Relaxed structures from a DFT study of interstitial O in amorphous In-Zn oxide (In:Zn = 1:3)

They can include metastable forms and reference structures, such as a clean host or a free molecule. Learned potentials proposed many of the starting structures, and made any amorphous part.

A periodic cell (In18O82Zn54), relaxed in r2SCAN:
154
Lattice="12.3486 0 0 0 12.3486 0 0 0 12.3486" pbc="T T T"
Zn 2.707 0.543 0.014
O 7.32 10.82 0.137
In 5.756 1.827 0.24
O 3.464 5.158 0.204
O 6.016 6.821 0.202
In 12.328 11.536 0.184
O 7.863 1.315 0.343
In 11.708 2.25 0.329
In 7.074 8.67 0.366
O 0.997 7.409 0.494
O 4.563 0.004 0.583
O 3.168 2.479 0.617
O 11.38 9.807 0.578
O 0.922 0.902 0.946
O 8.978 7.948 1.084
O 0.514 3.965 1.249
Zn 0.004 5.85 1.24
Zn 4.447 6.451 1.268
O 8.147 5.068 1.495
Zn 4.053 3.913 1.638
O 3.387 8.114 1.594
Zn 9.861 4.032 1.651
Zn 9.883 9.646 1.694
Zn 9.232 0.999 1.778
O 10.639 2.272 2.129
O 5.705 2.89 2.059
Zn 1.457 8.26 2.146
Zn 7.072 11.163 2.081
O 9.007 11.467 2.295
In 1.65 2.486 2.384
O 6.593 9.192 2.445
Zn 3.99 12.003 2.392
Zn 8.99 6.592 2.569
Zn 7.138 4.02 2.685
O 8.172 2.188 3.112
O 0.141 6.804 3.095
O 10.218 5.106 3.247
In 4.702 8.53 3.164
O 5.886 12.133 3.217
O 2.661 0.797 3.328
O 4.846 6.215 3.26
O 0.902 9.603 3.345
Zn 6.36 1.575 3.436
O 3.225 3.658 3.379
O 3.788 10.422 3.478
O 11.735 12.273 3.459
O 9.99 9.313 3.621
Zn 1.148 11.695 3.782
Zn 7.988 9.08 3.935
Zn 11.258 1.733 3.96
Zn 10.195 11.29 3.955
O 0.476 2.979 4.172
In 12.177 5.013 4.165
O 8.125 7.193 4.223
O 9.054 2.254 4.292
Zn 6.425 6.291 4.403
In 11.736 8.372 4.393
Zn 3.74 2.1 4.462
O 7.309 4.533 4.535
Zn 3.559 5.236 4.557
Zn 5.186 11.023 4.716
Zn 2.394 9.457 4.784
Zn 9.262 4.287 4.919
O 5.632 2.05 5.14
O 3.889 8.216 5.065
O 1.696 5.249 5.309
O 6.7 9.878 5.257
O 1.705 11.176 5.583
O 9.649 11.305 5.816
O 10.887 1.567 5.934
Zn 1.51 3.308 5.889
O 10.945 4.726 5.914
O 0.926 8.483 5.875
O 10.429 7.787 6.041
Zn 8.886 1.402 6.077
O 2.941 2.03 6.24
In 6.508 3.656 6.247
Zn 5.411 8.647 6.21
O 4.518 4.54 6.26
O 6.356 6.908 6.278
Zn 8.334 7.429 6.354
Zn 5.627 0.706 6.508
Zn 1.568 6.8 6.497
Zn 7.845 10.841 6.545
O 4.545 11.489 6.522
Zn 2.733 0.103 6.579
O 8.599 3.277 6.797
Zn 10.177 9.517 6.84
O 7.531 0.385 7.001
Zn 0.907 10.167 7.035
Zn 11.045 12.297 6.991
In 11.181 3.125 7.331
Zn 10.711 6.201 7.316
Zn 3.852 3.112 7.643
O 8.375 9.256 7.589
In 5.008 6.122 7.669
O 0.942 3.295 7.828
O 11.483 10.586 7.759
O 8.774 6.292 7.897
O 2.932 6.418 7.906
O 0.196 6.4 7.98
O 4.812 8.664 8.05
O 5.205 1.663 8.141
O 1.746 12.275 8.213
O 6.427 4.278 8.256
Zn 5.011 10.554 8.259
O 11.166 1.295 8.533
Zn 1.658 5.045 8.646
O 1.561 9.291 8.696
In 8.498 4.279 8.763
Zn 3.118 8.148 8.833
O 10.6 4.408 8.87
Zn 0.102 7.984 8.943
In 7.087 0.855 9.062
In 0.797 1.454 9.254
O 6.625 11.11 9.281
O 3.58 3.886 9.443
Zn 7.661 6.946 9.391
Zn 4.08 0.953 9.544
Zn 8.165 9.882 9.453
O 5.74 6.362 9.631
O 8.558 2.186 9.713
Zn 11.053 10.559 9.72
O 3.977 11.28 9.764
In 1.941 10.96 9.912
Zn 5.421 4.31 10.001
O 9.305 11.436 10.042
Zn 10.15 0.932 10.104
O 11.243 8.683 10.168
O 0.082 11.795 10.418
O 2.532 1.39 10.546
O 1.228 5.216 10.569
O 8.428 5.518 10.642
O 5.746 0.946 10.704
In 11.454 4.673 10.73
O 8.034 8.368 10.707
O 0.239 2.793 10.832
O 3.108 7.931 10.792
Zn 5.036 7.573 10.892
In 2.376 3.499 11.275
In 5.557 11.232 11.256
O 6.394 3.624 11.539
Zn 8.361 2.873 11.564
Zn 9.371 7.092 11.577
Zn 2.219 6.477 11.663
Zn 11.867 8.223 11.917
O 5.162 9.302 11.854
Zn 8.778 11.914 11.931
O 11.074 6.292 12.037
O 10.535 0.508 12.082
O 10.115 3.576 12.056
O 2.084 10.831 12.096
Zn 7.173 5.326 12.16
Zn 3.217 9.271 12.333

A periodic cell (In18O82Zn54), relaxed in HSE06:
154
Lattice="12.3486 0 0 0 12.3486 0 0 0 12.3486" pbc="T T T"
Zn 2.691 0.563 0.023
O 7.32 10.819 0.128
In 12.332 11.531 0.144
In 5.817 1.802 0.234
O 3.48 5.154 0.213
O 6.022 6.828 0.203
O 7.893 1.309 0.326
In 11.703 2.234 0.338
In 7.076 8.674 0.358
O 0.99 7.398 0.499
O 4.562 0.04 0.577
O 3.058 2.502 0.646
O 11.391 9.816 0.577
O 0.89 0.874 0.959
O 8.965 7.942 1.084
Zn 12.333 5.855 1.24
O 0.45 3.963 1.297
Zn 4.448 6.458 1.273
O 8.149 5.046 1.493
Zn 4.046 3.878 1.627
O 3.385 8.124 1.588
Zn 9.873 4.013 1.661
Zn 9.897 9.63 1.695
Zn 9.229 0.985 1.781
O 5.704 2.865 2.036
O 10.633 2.246 2.131
Zn 1.454 8.251 2.146
Zn 7.075 11.153 2.076
O 9.009 11.453 2.293
In 1.629 2.496 2.387
O 6.588 9.188 2.434
Zn 4 12.03 2.395
Zn 8.971 6.573 2.575
Zn 7.133 4.001 2.679
O 8.172 2.178 3.13
O 0.119 6.794 3.11
In 4.696 8.55 3.143
O 5.894 12.135 3.212
O 2.651 0.81 3.322
O 10.213 5.093 3.257
O 4.845 6.236 3.257
Zn 6.355 1.575 3.448
O 3.218 3.661 3.373
O 0.902 9.59 3.353
O 3.793 10.434 3.459
O 11.737 12.275 3.544
O 10.004 9.303 3.621
Zn 1.155 11.697 3.795
Zn 7.986 9.071 3.926
Zn 11.254 1.738 3.978
Zn 10.192 11.276 3.957
O 0.472 2.985 4.176
In 12.167 5.003 4.164
O 8.121 7.194 4.231
O 9.029 2.256 4.28
Zn 6.418 6.299 4.414
In 11.743 8.364 4.392
Zn 3.723 2.112 4.462
O 7.292 4.537 4.52
Zn 3.553 5.237 4.54
Zn 5.187 11.015 4.707
Zn 2.399 9.459 4.775
Zn 9.255 4.283 4.924
O 3.914 8.245 5.04
O 5.624 2.068 5.141
O 1.688 5.251 5.296
O 6.706 9.881 5.252
O 1.719 11.168 5.598
O 9.645 11.311 5.822
Zn 1.512 3.319 5.891
O 10.954 4.719 5.92
O 0.932 8.466 5.864
O 10.859 1.601 5.958
O 10.441 7.802 6.039
Zn 8.87 1.436 6.091
O 2.938 2.038 6.24
In 6.495 3.682 6.233
Zn 5.417 8.644 6.21
O 4.516 4.551 6.262
O 6.349 6.901 6.293
Zn 8.329 7.441 6.374
Zn 5.625 0.734 6.518
Zn 1.559 6.782 6.503
Zn 7.842 10.854 6.537
O 4.565 11.505 6.513
Zn 2.741 0.103 6.584
O 8.565 3.309 6.776
Zn 10.171 9.535 6.829
O 7.525 0.399 7.008
Zn 0.91 10.13 7.016
Zn 11.045 12.308 6.977
In 11.205 3.134 7.347
Zn 10.718 6.211 7.295
Zn 3.859 3.112 7.645
O 8.375 9.264 7.583
In 5.003 6.117 7.671
O 11.502 10.594 7.735
O 0.946 3.302 7.834
O 8.785 6.29 7.903
O 2.938 6.423 7.905
O 0.194 6.401 7.991
O 4.817 8.682 8.045
O 5.197 1.664 8.159
O 6.427 4.277 8.246
Zn 5.014 10.569 8.26
O 1.816 12.328 8.252
O 11.195 1.298 8.533
In 8.497 4.284 8.74
Zn 1.662 5.053 8.663
O 1.584 9.303 8.693
Zn 3.136 8.15 8.836
O 10.589 4.377 8.889
Zn 0.132 7.991 8.947
In 7.07 0.859 9.059
In 0.805 1.462 9.272
O 6.629 11.122 9.287
O 3.575 3.889 9.449
Zn 7.654 6.93 9.399
Zn 8.161 9.882 9.451
Zn 4.069 0.935 9.555
O 5.731 6.36 9.619
O 8.549 2.175 9.69
Zn 11.074 10.559 9.694
O 3.985 11.271 9.781
In 1.952 10.969 9.9
Zn 5.426 4.303 9.993
O 9.323 11.421 10.033
Zn 10.149 0.925 10.081
O 11.275 8.693 10.164
O 0.099 11.797 10.396
O 2.536 1.415 10.562
O 1.223 5.202 10.586
O 8.411 5.496 10.64
O 5.755 0.935 10.707
In 11.453 4.655 10.739
O 8.029 8.359 10.706
O 0.238 2.788 10.85
O 3.116 7.912 10.794
Zn 5.043 7.565 10.901
In 2.372 3.501 11.27
In 5.559 11.233 11.257
Zn 8.378 2.874 11.536
O 6.395 3.608 11.537
Zn 9.353 7.065 11.585
Zn 2.223 6.467 11.679
Zn 11.864 8.224 11.918
O 5.172 9.309 11.85
Zn 8.79 11.901 11.912
O 11.071 6.288 12.015
O 10.548 0.502 12.06
O 10.126 3.567 12.06
O 2.084 10.831 12.072
Zn 7.159 5.313 12.167
Zn 3.223 9.269 12.313

A periodic cell (In18O82Zn54, charge -1, net moment 1 μB), relaxed in r2SCAN:
154
Lattice="12.3486 0 0 0 12.3486 0 0 0 12.3486" pbc="T T T"
Zn 2.701 0.558 0.023
O 7.313 10.805 0.147
O 7.873 1.24 0.217
O 3.456 5.175 0.175
O 6 6.829 0.194
In 12.328 11.53 0.189
In 5.805 1.831 0.264
In 11.699 2.255 0.323
In 7.064 8.67 0.371
O 0.981 7.388 0.513
O 4.566 0.027 0.585
O 3.066 2.491 0.614
O 11.376 9.802 0.584
O 0.91 0.885 0.948
O 8.972 7.965 1.094
O 0.516 3.976 1.23
Zn 12.298 5.835 1.265
Zn 4.443 6.441 1.274
O 8.101 5.123 1.507
Zn 3.97 3.918 1.609
O 3.386 8.11 1.599
Zn 9.877 9.659 1.705
Zn 9.2 1.014 1.797
Zn 9.697 3.887 1.751
O 5.569 2.906 2.041
O 10.691 2.223 2.115
Zn 7.064 11.17 2.085
Zn 1.453 8.241 2.153
O 9.001 11.472 2.31
In 1.604 2.481 2.391
Zn 4.019 12.048 2.406
O 6.59 9.199 2.451
Zn 6.998 4.073 2.648
Zn 8.993 6.576 2.575
O 8.083 2.385 2.67
O 0.126 6.803 3.112
O 10.213 5.089 3.231
In 4.703 8.536 3.166
O 5.919 12.186 3.228
O 2.664 0.808 3.328
O 4.847 6.225 3.265
O 0.919 9.598 3.346
Zn 6.574 1.596 3.443
O 3.176 3.675 3.378
O 3.82 10.443 3.47
O 11.748 12.26 3.484
O 9.996 9.325 3.631
Zn 1.165 11.715 3.791
Zn 7.993 9.09 3.935
Zn 11.216 1.714 3.999
Zn 10.195 11.304 3.975
O 0.454 2.973 4.176
In 12.15 5.003 4.178
O 8.125 7.207 4.227
Zn 3.794 2.124 4.415
O 9.267 2.204 4.412
Zn 6.433 6.286 4.412
In 11.742 8.381 4.4
O 7.302 4.528 4.527
Zn 3.547 5.228 4.555
Zn 5.211 11.05 4.708
Zn 2.405 9.467 4.777
Zn 9.27 4.153 4.857
O 5.678 2.044 5.093
O 3.895 8.232 5.069
O 1.685 5.245 5.315
O 6.709 9.891 5.259
O 1.732 11.176 5.584
O 9.663 11.304 5.844
Zn 1.5 3.279 5.872
O 10.928 4.704 5.923
O 0.935 8.491 5.878
O 11.041 1.508 6.03
O 10.435 7.784 6.043
Zn 8.953 1.369 6.095
O 2.968 2.037 6.204
In 6.529 3.643 6.242
O 4.526 4.533 6.243
Zn 5.417 8.661 6.216
O 6.351 6.92 6.28
Zn 8.342 7.412 6.335
Zn 5.657 0.725 6.486
Zn 1.571 6.8 6.489
O 4.565 11.51 6.518
Zn 2.747 0.122 6.573
Zn 7.852 10.847 6.555
O 8.589 3.245 6.848
Zn 10.171 9.511 6.845
O 7.549 0.386 7.018
Zn 0.932 10.174 7.039
Zn 11.102 12.266 7.058
Zn 10.707 6.183 7.304
In 11.184 3.118 7.356
Zn 3.846 3.119 7.626
O 8.369 9.253 7.595
In 5.015 6.104 7.662
O 0.959 3.287 7.828
O 11.498 10.543 7.78
O 8.768 6.295 7.892
O 2.939 6.417 7.902
O 0.197 6.405 7.963
O 5.204 1.671 8.122
O 4.817 8.691 8.053
O 6.411 4.293 8.249
O 1.729 12.263 8.193
Zn 5.019 10.58 8.258
O 11.158 1.296 8.597
Zn 1.641 5.046 8.633
O 1.577 9.287 8.697
In 8.493 4.282 8.762
Zn 3.133 8.143 8.833
O 10.601 4.423 8.877
Zn 0.112 7.984 8.936
In 7.074 0.874 9.066
In 0.793 1.444 9.26
O 6.627 11.126 9.3
O 3.578 3.877 9.441
Zn 7.656 6.954 9.384
Zn 4.076 0.982 9.541
Zn 8.159 9.883 9.454
O 5.732 6.372 9.629
O 8.555 2.191 9.699
Zn 11.063 10.539 9.741
O 3.981 11.301 9.759
In 1.954 10.959 9.914
Zn 5.415 4.31 10.006
O 9.319 11.404 10.046
Zn 10.128 0.926 10.137
O 11.255 8.662 10.175
O 0.096 11.772 10.42
O 2.518 1.385 10.537
O 1.202 5.229 10.553
O 8.427 5.53 10.632
O 5.717 0.975 10.702
O 8.025 8.369 10.71
O 0.226 2.801 10.829
In 11.424 4.674 10.754
O 3.096 7.932 10.795
Zn 5.025 7.578 10.894
In 2.339 3.508 11.265
In 5.554 11.254 11.265
Zn 8.365 2.865 11.55
O 6.41 3.632 11.532
Zn 9.357 7.098 11.591
Zn 2.193 6.481 11.661
O 5.154 9.315 11.847
Zn 11.862 8.213 11.931
Zn 8.789 11.88 11.929
O 11.056 6.301 12.046
O 10.548 0.487 12.075
O 10.087 3.575 12.079
O 2.093 10.83 12.099
Zn 7.177 5.336 12.155
Zn 3.218 9.272 12.342

A periodic cell (In18O82Zn54, charge -1, net moment 1 μB), relaxed in HSE06:
154
Lattice="12.3486 0 0 0 12.3486 0 0 0 12.3486" pbc="T T T"
Zn 2.688 0.574 0.032
O 7.314 10.804 0.138
In 12.332 11.528 0.15
O 7.9 1.239 0.206
O 3.468 5.172 0.189
O 6.007 6.837 0.195
In 5.854 1.812 0.258
In 11.697 2.242 0.33
In 7.067 8.675 0.363
O 0.973 7.378 0.518
O 4.565 0.053 0.58
O 2.983 2.51 0.636
O 11.388 9.813 0.582
O 0.886 0.86 0.96
O 8.961 7.96 1.092
O 0.466 3.971 1.272
Zn 12.283 5.836 1.262
Zn 4.445 6.452 1.276
O 8.104 5.105 1.5
Zn 3.967 3.887 1.603
O 3.383 8.122 1.594
Zn 9.892 9.643 1.704
Zn 9.196 1.004 1.8
Zn 9.712 3.877 1.755
O 5.575 2.887 2.014
O 10.685 2.201 2.112
Zn 7.069 11.161 2.08
Zn 1.449 8.231 2.154
O 9.004 11.456 2.305
In 1.586 2.488 2.396
O 6.584 9.194 2.441
Zn 4.029 12.069 2.409
Zn 7.008 4.05 2.641
Zn 8.972 6.56 2.582
O 8.08 2.36 2.694
O 0.105 6.791 3.126
In 4.697 8.554 3.146
O 10.207 5.079 3.241
O 5.924 12.181 3.224
O 2.655 0.818 3.321
O 4.843 6.244 3.261
O 3.171 3.675 3.374
O 0.916 9.582 3.355
Zn 6.553 1.594 3.454
O 3.821 10.452 3.453
O 10.009 9.313 3.63
O 11.749 12.265 3.564
Zn 1.17 11.718 3.804
Zn 7.99 9.082 3.926
Zn 11.208 1.723 4.011
Zn 10.192 11.29 3.974
O 0.449 2.979 4.179
In 12.139 4.993 4.177
O 8.119 7.208 4.237
Zn 3.775 2.13 4.419
O 9.244 2.211 4.4
Zn 6.423 6.295 4.421
In 11.748 8.371 4.399
O 7.281 4.535 4.513
Zn 3.54 5.23 4.539
Zn 5.211 11.039 4.701
Zn 2.406 9.468 4.77
Zn 9.258 4.157 4.867
O 3.916 8.258 5.045
O 5.666 2.059 5.1
O 1.676 5.248 5.302
O 6.714 9.891 5.256
O 1.743 11.169 5.598
O 9.661 11.303 5.847
Zn 1.504 3.292 5.871
O 10.937 4.697 5.93
O 0.939 8.474 5.868
O 10.447 7.798 6.04
Zn 8.935 1.41 6.112
O 10.993 1.546 6.051
O 2.962 2.042 6.206
In 6.511 3.669 6.225
O 4.52 4.541 6.245
Zn 5.42 8.657 6.218
O 6.341 6.912 6.295
Zn 8.335 7.426 6.354
Zn 5.656 0.747 6.499
Zn 1.561 6.783 6.496
Zn 7.852 10.859 6.547
O 4.583 11.523 6.51
Zn 2.756 0.119 6.578
O 8.55 3.282 6.824
Zn 10.168 9.527 6.835
O 7.544 0.399 7.026
Zn 0.933 10.138 7.022
Zn 11.096 12.279 7.04
Zn 10.713 6.193 7.284
In 11.216 3.128 7.374
Zn 3.852 3.116 7.63
O 8.37 9.261 7.589
In 5.01 6.094 7.665
O 0.966 3.295 7.833
O 11.516 10.554 7.756
O 8.777 6.294 7.897
O 2.945 6.42 7.9
O 0.194 6.404 7.976
O 4.819 8.711 8.05
O 5.196 1.67 8.142
O 6.408 4.296 8.239
O 1.796 12.311 8.232
Zn 5.021 10.595 8.262
O 11.191 1.298 8.597
In 8.491 4.287 8.737
Zn 1.648 5.053 8.652
O 1.598 9.297 8.695
Zn 3.15 8.144 8.835
O 10.591 4.394 8.895
Zn 0.139 7.99 8.94
In 7.059 0.877 9.066
In 0.802 1.446 9.28
O 6.631 11.138 9.306
O 3.574 3.879 9.449
Zn 7.649 6.939 9.391
Zn 8.156 9.884 9.453
Zn 4.07 0.963 9.558
O 5.723 6.372 9.617
O 8.547 2.182 9.675
Zn 11.082 10.542 9.716
O 3.989 11.293 9.778
In 1.965 10.964 9.903
Zn 5.42 4.303 9.997
O 9.335 11.393 10.038
Zn 10.129 0.921 10.113
O 11.287 8.675 10.171
O 0.115 11.774 10.399
O 2.523 1.409 10.554
O 1.201 5.215 10.57
O 8.41 5.51 10.627
O 5.729 0.964 10.708
O 8.021 8.361 10.708
O 0.228 2.798 10.846
In 11.425 4.656 10.76
O 3.105 7.915 10.796
Zn 5.032 7.573 10.902
In 2.338 3.508 11.262
In 5.557 11.255 11.269
Zn 8.38 2.866 11.523
O 6.413 3.617 11.527
Zn 9.341 7.071 11.597
Zn 2.199 6.471 11.678
O 5.164 9.322 11.844
Zn 11.859 8.215 11.932
Zn 8.799 11.873 11.913
O 11.055 6.296 12.023
O 10.564 0.484 12.051
O 10.098 3.566 12.079
O 2.092 10.827 12.075
Zn 7.161 5.324 12.159
Zn 3.224 9.271 12.322

A periodic cell (In18O82Zn54, charge -1, net moment 1 μB), relaxed in HSE06:
154
Lattice="12.3486 0 0 0 12.3486 0 0 0 12.3486" pbc="T T T"
Zn 3.271 9.429 0.018
O 7.332 10.845 0.127
In 12.256 11.606 0.081
In 11.711 2.252 0.281
O 3.494 5.17 0.28
O 6.1 6.814 0.259
In 7.127 8.697 0.333
O 8.048 1.52 0.424
O 3.779 11.492 0.378
In 5.955 1.85 0.452
O 11.274 9.918 0.508
O 3.327 2.424 0.624
O 0.938 7.29 0.64
O 0.932 0.885 0.876
O 0.72 3.851 0.97
Zn 12.099 5.8 1.02
O 9.06 8.084 0.959
Zn 4.463 6.518 1.286
Zn 9.927 4.05 1.517
Zn 4.223 3.916 1.636
O 8.196 4.933 1.599
O 3.418 8.196 1.61
Zn 9.885 9.736 1.714
O 5.765 0.31 1.986
Zn 9.098 1.172 2.083
O 10.632 2.357 2.172
O 5.853 3.035 2.205
Zn 9.129 6.609 2.204
Zn 7.083 11.182 2.184
O 9.051 11.545 2.216
In 1.746 2.53 2.309
Zn 1.521 8.151 2.285
Zn 3.916 11.988 2.259
O 10.81 5.469 2.517
O 6.678 9.18 2.471
Zn 7.481 3.741 2.943
In 4.741 8.611 3.156
O 2.669 0.84 3.278
O 3.253 3.703 3.341
O 4.864 6.333 3.29
O 0.979 9.685 3.35
O 11.777 12.313 3.446
Zn 6.379 1.36 3.469
O 0.436 6.998 3.494
O 4 10.543 3.515
O 10.027 9.338 3.627
O 8.215 1.954 3.726
Zn 1.188 11.717 3.749
Zn 11.42 1.785 3.896
Zn 10.205 11.351 3.884
O 8.313 6.984 3.965
Zn 8.083 8.919 3.965
O 0.542 3.088 4.096
In 12.286 5.118 4.102
Zn 6.472 6.318 4.346
O 6.905 11.779 4.3
Zn 3.741 2.149 4.444
Zn 3.57 5.269 4.54
In 11.762 8.484 4.489
O 7.44 4.644 4.648
Zn 2.361 9.506 4.823
Zn 5.234 10.958 4.869
Zn 9.167 5.533 5.008
O 3.839 8.288 5.019
O 5.603 2.012 5.135
O 6.754 9.621 5.327
O 1.741 5.27 5.365
Zn 8.686 1.598 5.647
O 1.751 11.245 5.575
O 10.683 1.655 5.709
O 10.836 4.928 5.696
O 9.703 11.26 5.745
Zn 1.533 3.356 5.898
O 0.893 8.592 5.985
O 10.332 7.801 6.077
O 2.965 2.072 6.25
In 6.527 3.648 6.188
O 4.565 4.552 6.196
O 6.354 6.922 6.274
Zn 5.249 8.581 6.264
Zn 7.846 10.985 6.349
Zn 1.53 6.852 6.513
Zn 2.785 0.142 6.598
Zn 5.7 0.726 6.573
O 4.584 11.509 6.613
O 8.572 3.245 6.799
Zn 10.168 9.563 6.816
Zn 10.83 0.031 6.923
Zn 8.024 7.721 6.946
O 7.6 0.471 7.02
In 10.987 3.168 7.122
Zn 0.893 10.319 7.072
Zn 10.677 6.258 7.389
O 8.368 9.482 7.639
Zn 3.942 3.089 7.654
O 0.775 3.324 7.721
In 5.021 6.035 7.698
O 11.439 10.659 7.753
O 2.954 6.427 7.88
O 8.723 6.319 8.041
O 0.172 6.441 8.025
O 4.796 8.68 8.107
O 6.33 4.232 8.204
O 1.721 12.294 8.184
O 5.211 1.596 8.264
Zn 4.958 10.568 8.347
O 11.078 1.346 8.379
In 8.415 4.185 8.712
O 10.53 4.436 8.699
Zn 1.715 5.021 8.654
O 1.567 9.297 8.677
Zn 3.107 8.114 8.899
Zn 0.106 8.036 8.98
In 7.065 0.812 9.133
In 0.729 1.503 9.136
O 3.538 3.904 9.394
O 6.55 11.144 9.373
Zn 8.117 9.975 9.524
Zn 4.085 0.964 9.699
O 8.498 2.154 9.728
O 5.731 6.306 9.66
Zn 7.702 6.737 9.737
Zn 11.022 10.652 9.69
O 3.899 11.298 9.83
In 1.874 10.964 9.885
Zn 10.139 0.968 10.037
Zn 5.372 4.277 10.062
O 9.278 11.486 10.098
O 11.315 8.783 10.283
O 0.067 11.93 10.325
O 2.462 1.48 10.525
In 11.433 4.661 10.554
O 8.266 5.083 10.639
O 1.254 5.196 10.566
O 0.159 2.786 10.701
O 8.149 8.37 10.679
O 3.111 7.864 10.841
Zn 5.008 7.484 10.947
O 5.697 0.898 10.958
In 2.279 3.512 11.384
Zn 9.901 7.781 11.434
In 5.496 11.201 11.359
Zn 8.384 3.038 11.497
O 6.235 3.611 11.645
O 11.059 6.292 11.741
Zn 2.192 6.454 11.751
O 5.247 9.217 11.797
O 1.506 10.147 11.83
Zn 0.128 8.684 11.936
O 10.576 0.575 11.999
O 10.213 3.585 11.982
Zn 8.802 12.039 12.09
Zn 2.691 0.654 12.3
Zn 7.145 5.231 12.305

A periodic cell (In18O82Zn54, charge -1, net moment 1 μB), relaxed in r2SCAN:
154
Lattice="12.3486 0 0 0 12.3486 0 0 0 12.3486" pbc="T T T"
Zn 3.265 9.416 0.02
O 7.324 10.86 0.148
In 12.257 11.602 0.113
In 11.72 2.263 0.278
O 3.494 5.149 0.274
O 6.097 6.813 0.266
O 8.016 1.524 0.443
In 5.894 1.867 0.435
In 7.12 8.705 0.351
O 3.774 11.472 0.391
O 11.26 9.9 0.498
O 3.416 2.401 0.61
O 0.954 7.287 0.644
O 0.962 0.9 0.873
O 0.749 3.859 0.964
Zn 12.112 5.804 1.036
O 9.064 8.085 0.956
Zn 4.461 6.501 1.278
Zn 9.915 4.053 1.53
O 8.191 4.954 1.609
O 3.427 8.184 1.608
Zn 4.242 3.926 1.665
Zn 9.87 9.746 1.709
O 5.702 0.311 1.953
Zn 9.092 1.188 2.087
O 10.639 2.365 2.172
Zn 9.141 6.625 2.206
Zn 7.076 11.201 2.218
O 9.052 11.558 2.209
In 1.752 2.522 2.317
O 5.875 3.01 2.256
Zn 1.535 8.162 2.283
Zn 3.883 11.951 2.281
O 10.812 5.476 2.516
O 6.678 9.192 2.489
Zn 7.511 3.758 2.966
In 4.743 8.581 3.179
O 2.671 0.829 3.297
O 3.259 3.701 3.35
O 4.864 6.298 3.284
O 0.987 9.697 3.337
Zn 6.383 1.341 3.45
O 11.774 12.305 3.377
O 0.46 7.004 3.486
O 10.012 9.342 3.618
O 3.986 10.518 3.557
O 8.229 1.994 3.719
Zn 1.181 11.722 3.744
Zn 11.419 1.77 3.886
Zn 10.204 11.359 3.876
O 8.305 7 3.953
Zn 8.077 8.933 3.988
O 0.543 3.071 4.11
In 12.294 5.119 4.106
O 6.845 11.929 4.206
Zn 6.475 6.309 4.335
Zn 3.753 2.144 4.455
In 11.763 8.495 4.478
Zn 3.573 5.275 4.559
O 7.471 4.662 4.673
Zn 2.378 9.518 4.824
Zn 5.312 10.969 4.839
Zn 9.189 5.602 5.021
O 3.801 8.223 5.036
O 5.609 2.034 5.127
O 1.746 5.265 5.379
O 6.749 9.59 5.356
Zn 8.673 1.58 5.624
O 1.738 11.252 5.566
O 10.679 1.619 5.687
O 10.835 4.929 5.7
O 9.691 11.236 5.729
Zn 1.532 3.346 5.905
O 0.892 8.608 5.988
O 10.32 7.775 6.057
In 6.539 3.651 6.202
O 4.553 4.545 6.211
Zn 5.237 8.579 6.25
O 2.965 2.062 6.258
O 6.345 6.905 6.261
Zn 7.833 10.958 6.345
Zn 5.7 0.714 6.537
Zn 1.542 6.872 6.498
Zn 2.801 0.128 6.589
O 4.587 11.487 6.595
O 8.592 3.208 6.823
Zn 10.181 9.534 6.809
Zn 10.801 0.02 6.923
Zn 7.988 7.73 6.941
O 7.607 0.448 6.995
In 10.958 3.161 7.102
Zn 0.886 10.342 7.079
Zn 10.668 6.257 7.403
O 8.385 9.475 7.645
Zn 3.938 3.088 7.657
O 0.771 3.328 7.725
In 5.01 6.048 7.706
O 11.42 10.658 7.757
O 2.932 6.423 7.889
O 8.713 6.333 8.037
O 0.169 6.446 8.011
O 4.786 8.654 8.103
O 5.222 1.589 8.234
O 6.335 4.233 8.225
O 1.707 12.27 8.163
Zn 4.958 10.552 8.327
O 11.057 1.341 8.374
Zn 1.677 5.023 8.628
In 8.42 4.188 8.732
O 10.537 4.455 8.691
O 1.55 9.295 8.678
Zn 3.087 8.114 8.902
Zn 0.082 8.035 8.972
In 7.09 0.8 9.118
In 0.724 1.498 9.122
O 3.553 3.892 9.409
O 6.549 11.123 9.353
Zn 8.127 9.974 9.523
Zn 4.089 0.968 9.663
O 5.738 6.307 9.676
Zn 7.704 6.76 9.731
Zn 11.003 10.663 9.697
O 8.507 2.167 9.75
O 3.904 11.293 9.815
In 1.87 10.963 9.897
Zn 10.145 0.978 10.054
Zn 5.38 4.278 10.07
O 9.257 11.508 10.099
O 11.298 8.791 10.275
O 0.054 11.934 10.335
O 2.468 1.457 10.517
In 11.436 4.678 10.556
O 1.261 5.205 10.551
O 0.161 2.788 10.694
O 8.294 5.124 10.654
O 8.144 8.387 10.686
O 3.106 7.87 10.844
O 5.696 0.905 10.928
Zn 5.008 7.489 10.944
In 5.503 11.2 11.345
In 2.314 3.512 11.367
Zn 9.89 7.78 11.432
Zn 8.377 3.033 11.528
O 6.253 3.632 11.654
Zn 2.191 6.452 11.742
O 11.078 6.32 11.753
O 5.236 9.214 11.8
O 1.499 10.13 11.848
Zn 0.11 8.656 11.929
O 10.566 0.579 12.015
O 10.205 3.598 11.99
Zn 8.794 12.051 12.115
Zn 2.713 0.647 12.294
Zn 7.174 5.256 12.301
